Relaxed crystal structures

LuPdPb (F-43m), relaxed in r2SCAN:
{"group": "F-43m", "cell": {"a": 6.605}, "sites": [["Lu", "4a", 0, 0, 0], ["Pb", "4b", 0.5, 0.5, 0.5], ["Pd", "4c", 0.25, 0.25, 0.25]]}

LuPdPb (P63mc), relaxed in r2SCAN:
{"group": "P6_3mc", "cell": {"a": 4.641, "c": 7.227}, "sites": [["Lu", "2a", 0, 0, 0], ["Pb", "2b", "1/3", "2/3", 0.2283], ["Pd", "2b", "1/3", "2/3", 0.8246]]}

LuPdZn2 (Fm-3m), relaxed in r2SCAN:
{"group": "Fm-3m", "cell": {"a": 6.413}, "sites": [["Lu", "4a", 0, 0, 0], ["Pd", "4b", 0.5, 0.5, 0.5], ["Zn", "8c", 0.25, 0.25, 0.25]]}

LuPdZn2 (F-43m), relaxed in r2SCAN:
{"group": "F-43m", "cell": {"a": 6.481}, "sites": [["Lu", "4a", 0, 0, 0], ["Zn", "4b", 0.5, 0.5, 0.5], ["Pd", "4c", 0.25, 0.25, 0.25], ["Zn", "4d", 0.75, 0.75, 0.75]]}

LuPdTe (F-43m), relaxed in r2SCAN:
{"group": "F-43m", "cell": {"a": 6.562}, "sites": [["Lu", "4a", 0, 0, 0], ["Te", "4b", 0.5, 0.5, 0.5], ["Pd", "4c", 0.25, 0.25, 0.25]]}

LuPdPb (P63mc), relaxed in r2SCAN:
{"group": "P6_3mc", "cell": {"a": 4.648, "c": 22.713}, "sites": [["Pb", "2a", 0, 0, 0], ["Pd", "2b", "1/3", "2/3", 0.0337], ["Lu", "2b", "1/3", "2/3", 0.5823], ["Pb", "2b", "1/3", "2/3", 0.163], ["Pd", "2b", "1/3", "2/3", 0.7072], ["Lu", "2a", 0, 0, 0.2494], ["Pb", "2b", "1/3", "2/3", 0.8332], ["Pd", "2a", 0, 0, 0.3739], ["Lu", "2b", "1/3", "2/3", 0.4202]]}

Li2LuPd (F-43m), relaxed in r2SCAN:
{"group": "F-43m", "cell": {"a": 6.618}, "sites": [["Lu", "4a", 0, 0, 0], ["Li", "4b", 0.5, 0.5, 0.5], ["Pd", "4c", 0.25, 0.25, 0.25], ["Li", "4d", 0.75, 0.75, 0.75]]}
